Relaxed structures from a DFT study of RuCp2 adsorbed on Ru(10-15) precovered with 1.8 (Cp) per nm²

They can include metastable forms and reference structures, such as a clean host or a free molecule. Learned potentials proposed many of the starting structures, and made any amorphous part.

A slab (C25H25Ru101), relaxed in rev-vdW-DF2 with the first 50 atoms held:
151
Lattice="14.2115 0 0 -6.4626 11.9131 0 0 0 25" pbc="T T F"
Ru 7.378 0.919 6
Ru 6.086 3.301 6
Ru 4.793 5.684 6
Ru 3.501 8.067 6
Ru 2.208 10.449 6
Ru 0.273 0.148 6.134
Ru -1.02 2.53 6.134
Ru -2.312 4.913 6.134
Ru -3.605 7.296 6.134
Ru -4.897 9.678 6.134
Ru 4.793 1.058 6.803
Ru 3.501 3.441 6.803
Ru 2.208 5.824 6.803
Ru 0.916 8.206 6.803
Ru -0.377 10.589 6.803
Ru 11.899 0.287 6.937
Ru 10.607 2.67 6.937
Ru 9.314 5.053 6.937
Ru 8.022 7.435 6.937
Ru 6.729 9.818 6.937
Ru 2.208 1.198 7.607
Ru 0.916 3.581 7.607
Ru -0.377 5.963 7.607
Ru -1.669 8.346 7.607
Ru -2.962 10.729 7.607
Ru 9.314 0.427 7.741
Ru 8.022 2.81 7.741
Ru 6.729 5.192 7.741
Ru 5.437 7.575 7.741
Ru 4.144 9.957 7.741
Ru -0.377 1.338 8.411
Ru -1.669 3.72 8.411
Ru -2.962 6.103 8.411
Ru -4.254 8.485 8.411
Ru -5.547 10.868 8.411
Ru 6.729 0.567 8.544
Ru 5.437 2.949 8.544
Ru 4.144 5.332 8.544
Ru 2.852 7.714 8.544
Ru 1.559 10.097 8.544
Ru 11.25 1.477 9.214
Ru 9.957 3.86 9.214
Ru 8.665 6.242 9.214
Ru 7.372 8.625 9.214
Ru 6.08 11.008 9.214
Ru 4.144 0.706 9.348
Ru 2.852 3.089 9.348
Ru 1.559 5.471 9.348
Ru 0.267 7.854 9.348
Ru -1.026 10.237 9.348
Ru 8.667 1.613 10.024
Ru 7.382 4.004 10.021
Ru 6.069 6.385 10.011
Ru 4.779 8.78 10.013
Ru 3.507 11.157 10.033
Ru 1.572 0.849 10.134
Ru 0.277 3.227 10.116
Ru -1.014 5.612 10.129
Ru -2.323 8.002 10.136
Ru -3.603 10.377 10.136
Ru 6.083 1.75 10.786
Ru 4.785 4.14 10.783
Ru 3.498 6.518 10.788
Ru 2.178 8.91 10.787
Ru 0.897 11.296 10.79
Ru 13.169 0.973 10.922
Ru 11.865 3.38 10.926
Ru 9.29 8.12 10.934
Ru 10.572 5.74 10.966
Ru 8.008 10.494 10.964
Ru 3.473 1.889 11.617
Ru 2.196 4.279 11.627
Ru 0.883 6.651 11.636
Ru -0.428 9.027 11.607
Ru 10.573 1.152 11.733
Ru 9.281 3.476 11.719
Ru 8.014 5.861 11.68
Ru 6.692 8.293 11.708
Ru -1.708 11.4 11.65
Ru 5.366 10.647 11.806
Ru 0.889 2.001 12.321
Ru -1.694 6.821 12.313
Ru -4.246 11.564 12.336
Ru -0.413 4.401 12.383
Ru -3.049 9.16 12.353
Ru 7.929 1.23 12.496
Ru 6.701 3.627 12.46
Ru 5.377 5.984 12.549
Ru 4.108 8.371 12.49
Ru 2.805 10.812 12.48
Ru 12.524 2.149 13.099
Ru 7.437 11.732 13.081
Ru 11.3 4.591 13.181
Ru 2.894 6.184 13.218
Ru 9.914 6.923 13.189
Ru 8.619 9.341 13.162
Ru 5.439 1.437 13.314
Ru 4.172 3.81 13.317
Ru 1.527 8.537 13.333
Ru 0.245 10.907 13.292
Ru 7.376 7.096 13.953
C 4.827 10.42 14.023
H 3.878 10.937 14.325
C 4.949 8.989 14.386
H 1.333 3.21 14.533
C 6.061 11.117 14.509
C 0.271 3.456 14.552
C -0.233 4.792 14.562
H 0.4 5.672 14.672
H 7.658 4.261 14.821
C 9.571 5.45 14.784
C 7.066 10.075 14.824
H 10.18 4.53 14.925
H -0.843 7.568 14.946
C 6.341 8.753 14.859
C -0.773 2.546 15
C -1.648 4.745 14.976
C 8.113 5.238 14.99
C -0.117 8.377 15.027
H 4.18 8.543 15.029
C -0.496 9.788 15.069
H 12.362 0.056 15.187
C 12.246 3.336 15.205
H -1.534 10.101 15.196
H 2.527 1.409 15.328
C 4.753 1.274 15.422
C 3.485 1.929 15.357
C 5.77 2.293 15.374
C 3.669 3.344 15.448
C 5.082 3.596 15.381
C 9.878 6.744 15.378
C 0.692 10.543 15.4
H -0.543 1.621 15.531
C 1.235 8.241 15.484
C 1.773 9.562 15.515
H -2.067 5.528 15.612
H 7.764 10.272 15.646
H 4.881 0.234 15.713
H 6.803 2.161 15.698
H 5.551 4.526 15.689
H 11.398 2.992 15.798
H 2.905 4.053 15.763
H -3.367 7.063 15.771
C 7.626 6.225 15.908
C 8.624 7.25 15.926
H 1.714 7.34 15.866
H 6.333 8.338 15.88
H 2.774 9.811 15.864
H 0.724 11.506 15.913
H 6.723 6.183 16.516
H 8.554 8.173 16.501

A slab (C25H25Ru101), relaxed in rev-vdW-DF2 with the first 50 atoms held:
151
Lattice="14.2115 0 0 -6.4626 11.9131 0 0 0 25" pbc="T T F"
Ru 7.378 0.919 6
Ru 6.086 3.301 6
Ru 4.793 5.684 6
Ru 3.501 8.067 6
Ru 2.208 10.449 6
Ru 0.273 0.148 6.134
Ru -1.02 2.53 6.134
Ru -2.312 4.913 6.134
Ru -3.605 7.296 6.134
Ru -4.897 9.678 6.134
Ru 4.793 1.058 6.803
Ru 3.501 3.441 6.803
Ru 2.208 5.824 6.803
Ru 0.916 8.206 6.803
Ru -0.377 10.589 6.803
Ru 11.899 0.287 6.937
Ru 10.607 2.67 6.937
Ru 9.314 5.053 6.937
Ru 8.022 7.435 6.937
Ru 6.729 9.818 6.937
Ru 2.208 1.198 7.607
Ru 0.916 3.581 7.607
Ru -0.377 5.963 7.607
Ru -1.669 8.346 7.607
Ru -2.962 10.729 7.607
Ru 9.314 0.427 7.741
Ru 8.022 2.81 7.741
Ru 6.729 5.192 7.741
Ru 5.437 7.575 7.741
Ru 4.144 9.957 7.741
Ru -0.377 1.338 8.411
Ru -1.669 3.72 8.411
Ru -2.962 6.103 8.411
Ru -4.254 8.485 8.411
Ru -5.547 10.868 8.411
Ru 6.729 0.567 8.544
Ru 5.437 2.949 8.544
Ru 4.144 5.332 8.544
Ru 2.852 7.714 8.544
Ru 1.559 10.097 8.544
Ru 11.25 1.477 9.214
Ru 9.957 3.86 9.214
Ru 8.665 6.242 9.214
Ru 7.372 8.625 9.214
Ru 6.08 11.008 9.214
Ru 4.144 0.706 9.348
Ru 2.852 3.089 9.348
Ru 1.559 5.471 9.348
Ru 0.267 7.854 9.348
Ru -1.026 10.237 9.348
Ru 8.665 1.618 10.019
Ru 7.372 4.005 10.006
Ru 6.085 6.388 10.016
Ru 4.794 8.765 10.006
Ru 3.49 11.151 9.995
Ru 1.581 0.846 10.109
Ru 0.271 3.24 10.121
Ru -1.019 5.61 10.131
Ru -2.308 7.997 10.118
Ru -3.6 10.376 10.126
Ru 6.083 1.768 10.785
Ru 4.773 4.135 10.784
Ru 3.503 6.522 10.776
Ru 2.196 8.906 10.785
Ru 0.911 11.291 10.777
Ru 10.6 5.748 10.936
Ru 13.164 0.974 10.953
Ru 11.884 3.353 10.963
Ru 9.301 8.124 10.958
Ru 8.002 10.53 10.959
Ru 3.486 1.9 11.623
Ru 2.187 4.268 11.6
Ru 0.875 6.658 11.64
Ru -0.408 9.034 11.644
Ru -1.724 11.406 11.601
Ru 10.576 1.13 11.689
Ru 9.296 3.494 11.696
Ru 8.003 5.868 11.716
Ru 6.735 8.284 11.692
Ru 5.409 10.65 11.701
Ru 0.858 1.989 12.321
Ru -0.408 4.404 12.344
Ru -1.682 6.8 12.323
Ru -2.999 9.189 12.329
Ru -4.261 11.55 12.335
Ru 2.797 10.764 12.447
Ru 6.675 3.655 12.45
Ru 4.1 8.404 12.482
Ru 7.999 1.258 12.565
Ru 5.417 6.028 12.564
Ru 11.28 4.624 13.142
Ru 8.735 9.384 13.096
Ru 5.432 1.412 13.237
Ru 12.636 2.179 13.168
Ru 10.008 6.979 13.166
Ru 1.55 8.566 13.224
Ru 0.228 10.916 13.229
Ru 7.44 11.721 13.202
Ru 4.151 3.814 13.292
Ru 2.833 6.226 13.262
H 2.548 2.847 13.559
H 4.785 11.157 14.104
C 5.753 7.254 14.46
H 6.798 7.57 14.496
C 5.58 11.769 14.544
C 4.633 8.209 14.579
C 7.852 1.885 14.747
C 2.49 2.959 14.722
C 8.425 0.573 14.764
C 5.301 5.942 14.84
H 9.484 0.365 14.894
C 11.835 1.265 14.927
H 8.427 2.802 14.873
H 10.828 1.68 15.014
Ru 0.557 1.837 14.96
H 1.11 4.738 14.963
H 4.815 9.206 14.991
C 6.424 1.769 15.11
C 10.461 4.708 15.144
H 8.294 5.352 15.131
C -2.544 5.505 15.149
C 9.342 5.646 15.1
C 3.478 7.421 15.069
C 0.932 11.512 15.143
H 5.958 5.173 15.25
C 3.878 6.046 15.217
C -2.96 6.917 15.155
C 6.712 11.243 15.246
C 6.152 0.35 15.274
H 3.361 0.976 15.348
C 9.826 6.976 15.315
H -2.279 7.749 15.332
C 1.488 3.795 15.36
H 6.876 10.18 15.434
H 10.372 3.694 15.539
H -1.567 5.175 15.505
C 2.707 1.814 15.575
H 5.901 2.543 15.679
H 9.247 7.828 15.675
H 2.668 7.871 15.652
H 1.164 10.635 15.752
H -1.182 11.865 15.793
H 3.4 5.34 15.896
C 12.845 1.549 15.959
C 13.663 0.376 16.143
C 1.188 3.216 16.627
H 12.681 2.317 16.716
C 1.932 2.003 16.755
H -0.002 0.133 17.054
H 0.496 3.621 17.364
H 1.897 1.324 17.604

A slab (C25H25Ru101), relaxed in rev-vdW-DF2 with the first 50 atoms held:
151
Lattice="14.2115 0 0 -6.4626 11.9131 0 0 0 25" pbc="T T F"
Ru 7.378 0.919 6
Ru 6.086 3.301 6
Ru 4.793 5.684 6
Ru 3.501 8.067 6
Ru 2.208 10.449 6
Ru 0.273 0.148 6.134
Ru -1.02 2.53 6.134
Ru -2.312 4.913 6.134
Ru -3.605 7.296 6.134
Ru -4.897 9.678 6.134
Ru 4.793 1.058 6.803
Ru 3.501 3.441 6.803
Ru 2.208 5.824 6.803
Ru 0.916 8.206 6.803
Ru -0.377 10.589 6.803
Ru 11.899 0.287 6.937
Ru 10.607 2.67 6.937
Ru 9.314 5.053 6.937
Ru 8.022 7.435 6.937
Ru 6.729 9.818 6.937
Ru 2.208 1.198 7.607
Ru 0.916 3.581 7.607
Ru -0.377 5.963 7.607
Ru -1.669 8.346 7.607
Ru -2.962 10.729 7.607
Ru 9.314 0.427 7.741
Ru 8.022 2.81 7.741
Ru 6.729 5.192 7.741
Ru 5.437 7.575 7.741
Ru 4.144 9.957 7.741
Ru -0.377 1.338 8.411
Ru -1.669 3.72 8.411
Ru -2.962 6.103 8.411
Ru -4.254 8.485 8.411
Ru -5.547 10.868 8.411
Ru 6.729 0.567 8.544
Ru 5.437 2.949 8.544
Ru 4.144 5.332 8.544
Ru 2.852 7.714 8.544
Ru 1.559 10.097 8.544
Ru 11.25 1.477 9.214
Ru 9.957 3.86 9.214
Ru 8.665 6.242 9.214
Ru 7.372 8.625 9.214
Ru 6.08 11.008 9.214
Ru 4.144 0.706 9.348
Ru 2.852 3.089 9.348
Ru 1.559 5.471 9.348
Ru 0.267 7.854 9.348
Ru -1.026 10.237 9.348
Ru 8.662 1.625 9.997
Ru 7.375 4.006 10.012
Ru 6.092 6.389 10.006
Ru 4.797 8.77 10.024
Ru 3.492 11.141 9.996
Ru 1.569 0.849 10.123
Ru 0.277 3.232 10.139
Ru -1.011 5.611 10.137
Ru -2.308 8.002 10.121
Ru -3.599 10.377 10.132
Ru 6.077 1.764 10.778
Ru 4.791 4.142 10.762
Ru 3.503 6.525 10.783
Ru 2.181 8.885 10.806
Ru 0.909 11.28 10.768
Ru 13.171 0.973 10.932
Ru 11.886 3.355 10.942
Ru 10.604 5.746 10.927
Ru 8.01 10.521 10.945
Ru 9.306 8.118 10.951
Ru 3.46 1.886 11.617
Ru 2.185 4.252 11.633
Ru 0.888 6.65 11.635
Ru -0.392 9.03 11.64
Ru -1.699 11.414 11.64
Ru 10.553 1.129 11.691
Ru 9.295 3.5 11.687
Ru 8.008 5.888 11.715
Ru 6.713 8.258 11.736
Ru 5.401 10.646 11.748
Ru -0.406 4.4 12.339
Ru -1.686 6.805 12.319
Ru -3.011 9.201 12.334
Ru -4.255 11.544 12.34
Ru 7.986 1.204 12.438
Ru 0.845 2.001 12.374
Ru 5.386 6.04 12.45
Ru 2.761 10.804 12.435
Ru 6.732 3.633 12.533
Ru 4.131 8.357 12.455
Ru 12.52 2.128 13.126
Ru 11.289 4.616 13.13
Ru 8.713 9.369 13.082
Ru 4.175 3.795 13.233
Ru 2.926 6.131 13.232
Ru 10.015 6.976 13.16
Ru 0.283 10.966 13.197
Ru 7.44 11.711 13.173
Ru 5.489 1.375 13.268
Ru 1.625 8.594 13.453
H 4.729 10.603 13.777
C 5.467 11.379 14.147
H 2.788 2.572 14.355
C 11.467 0.838 14.507
H 10.39 1.056 14.481
C 7.373 3.243 14.648
H 8.454 3.35 14.708
C 6.442 4.331 14.731
H 1.005 4.584 14.791
H 6.709 5.386 14.797
Ru 0.11 1.763 15.042
C 6.659 2.014 15.049
C -2.68 6.961 15.001
C 6.535 10.992 15.036
C -2.355 5.523 15.054
H -1.947 7.763 15.07
C 2.092 2.661 15.196
C 5.136 3.828 15.157
C 10.605 4.816 15.198
C 9.553 5.828 15.235
H 0.03 6.729 15.202
C 2.226 7.228 15.181
H 6.795 9.95 15.245
C 5.296 2.378 15.313
C 10.138 7.129 15.308
C 0.804 7.485 15.265
C 2.891 8.504 15.348
C 1.134 3.709 15.428
H -1.386 5.138 15.368
H 2.711 6.24 15.378
H 3.969 8.649 15.398
H 7.169 1.168 15.511
H 8.512 5.613 15.453
C 0.607 8.88 15.476
C 1.898 9.51 15.528
H 10.491 3.816 15.622
H -0.349 9.379 15.626
C 12.276 1.234 15.68
H 9.665 8.04 15.676
H 2.092 10.563 15.717
H 4.492 4.413 15.822
H 4.602 1.767 15.889
C 13.197 0.162 15.995
C 1.972 1.691 16.244
H 2.559 0.783 16.355
H 11.901 1.947 16.416
C 0.41 3.38 16.61
H 7.131 11.877 16.991
C 0.921 2.141 17.104
H -0.397 3.957 17.056
H 0.555 1.621 17.986

A slab (C25H25Ru101), relaxed in rev-vdW-DF2 with the first 50 atoms held:
151
Lattice="14.2115 0 0 -6.4626 11.9131 0 0 0 25" pbc="T T F"
Ru 7.378 0.919 6
Ru 6.086 3.301 6
Ru 4.793 5.684 6
Ru 3.501 8.067 6
Ru 2.208 10.449 6
Ru 0.273 0.148 6.134
Ru -1.02 2.53 6.134
Ru -2.312 4.913 6.134
Ru -3.605 7.296 6.134
Ru -4.897 9.678 6.134
Ru 4.793 1.058 6.803
Ru 3.501 3.441 6.803
Ru 2.208 5.824 6.803
Ru 0.916 8.206 6.803
Ru -0.377 10.589 6.803
Ru 11.899 0.287 6.937
Ru 10.607 2.67 6.937
Ru 9.314 5.053 6.937
Ru 8.022 7.435 6.937
Ru 6.729 9.818 6.937
Ru 2.208 1.198 7.607
Ru 0.916 3.581 7.607
Ru -0.377 5.963 7.607
Ru -1.669 8.346 7.607
Ru -2.962 10.729 7.607
Ru 9.314 0.427 7.741
Ru 8.022 2.81 7.741
Ru 6.729 5.192 7.741
Ru 5.437 7.575 7.741
Ru 4.144 9.957 7.741
Ru -0.377 1.338 8.411
Ru -1.669 3.72 8.411
Ru -2.962 6.103 8.411
Ru -4.254 8.485 8.411
Ru -5.547 10.868 8.411
Ru 6.729 0.567 8.544
Ru 5.437 2.949 8.544
Ru 4.144 5.332 8.544
Ru 2.852 7.714 8.544
Ru 1.559 10.097 8.544
Ru 11.25 1.477 9.214
Ru 9.957 3.86 9.214
Ru 8.665 6.242 9.214
Ru 7.372 8.625 9.214
Ru 6.08 11.008 9.214
Ru 4.144 0.706 9.348
Ru 2.852 3.089 9.348
Ru 1.559 5.471 9.348
Ru 0.267 7.854 9.348
Ru -1.026 10.237 9.348
Ru 8.659 1.616 10.009
Ru 7.377 4.004 10.016
Ru 6.088 6.378 10.023
Ru 4.783 8.763 10.031
Ru 3.498 11.153 10
Ru 1.566 0.848 10.149
Ru 0.273 3.225 10.129
Ru -1.019 5.625 10.124
Ru -2.299 7.991 10.136
Ru -3.604 10.382 10.136
Ru 6.07 1.77 10.79
Ru 4.781 4.132 10.78
Ru 3.488 6.514 10.796
Ru 2.197 8.905 10.779
Ru 0.896 11.292 10.774
Ru 11.892 3.363 10.95
Ru 10.602 5.735 10.946
Ru 9.301 8.13 10.944
Ru 8.001 10.504 10.938
Ru 13.169 0.968 10.958
Ru 3.456 1.887 11.634
Ru 2.175 4.257 11.596
Ru 0.89 6.656 11.637
Ru -0.398 9.028 11.628
Ru -1.685 11.43 11.616
Ru 10.595 1.117 11.685
Ru 9.276 3.498 11.714
Ru 8.007 5.875 11.717
Ru 6.741 8.222 11.698
Ru 5.386 10.688 11.736
Ru 0.859 2.017 12.339
Ru -0.395 4.427 12.312
Ru -1.711 6.79 12.338
Ru -2.948 9.187 12.36
Ru -4.303 11.537 12.393
Ru 7.931 1.28 12.466
Ru 6.649 3.615 12.485
Ru 5.406 6.009 12.475
Ru 4.096 8.365 12.539
Ru 2.805 10.836 12.508
Ru 10.007 6.984 13.11
Ru 8.576 9.262 13.136
Ru 7.323 11.661 13.115
Ru 12.605 2.243 13.169
Ru 11.299 4.595 13.174
Ru 1.649 8.55 13.249
Ru 5.463 1.437 13.288
Ru 4.138 3.805 13.303
Ru 2.848 6.147 13.315
Ru 0.264 10.975 13.282
Ru 6.022 9.338 13.913
C -2.471 10.213 14.532
C 3.52 11.396 14.548
C -3.141 11.464 14.53
H 9.954 0.565 14.627
H -2.97 9.234 14.599
H -4.24 11.591 14.599
H 0.623 4.434 14.658
C 2.324 10.594 14.687
C 4.259 0.581 14.936
C 1.658 4.69 14.869
C -1.095 10.412 14.939
H 9.544 2.628 14.964
C 10.558 3.02 15.04
C 2.729 3.71 14.996
C 9.05 7.701 15.031
C 2.699 9.224 15.069
C 4.64 10.616 15.092
H 1.406 11.077 15.078
C 11.766 2.221 15.16
H 2.505 2.658 15.172
C -1.348 3.148 15.241
H 7.971 5.723 15.161
H 10.121 7.42 15.204
C -0.938 11.836 15.207
C 10.868 4.393 15.285
C -1.913 4.505 15.258
C 7.96 6.802 15.316
C 8.588 9.057 15.341
C 3.917 4.439 15.393
C 2.091 5.949 15.357
C 4.165 9.292 15.354
H 11.784 1.201 15.539
H 3.943 1.468 15.483
H -1.353 5.394 15.545
C 3.515 5.856 15.487
H -0.544 9.625 15.459
H -0.368 2.901 15.645
H 10.155 5.143 15.62
H 1.441 6.768 15.655
C 6.865 7.544 15.738
H -4.955 9.831 15.728
H 5.398 11.113 15.704
H 2.096 8.703 15.827
C 7.199 8.95 15.784
H 6.258 0.333 15.903
H 4.133 6.632 15.923
H 4.755 4.031 15.963
H 5.925 7.101 16.048
H 4.566 8.673 16.154
H 6.782 9.63 16.532
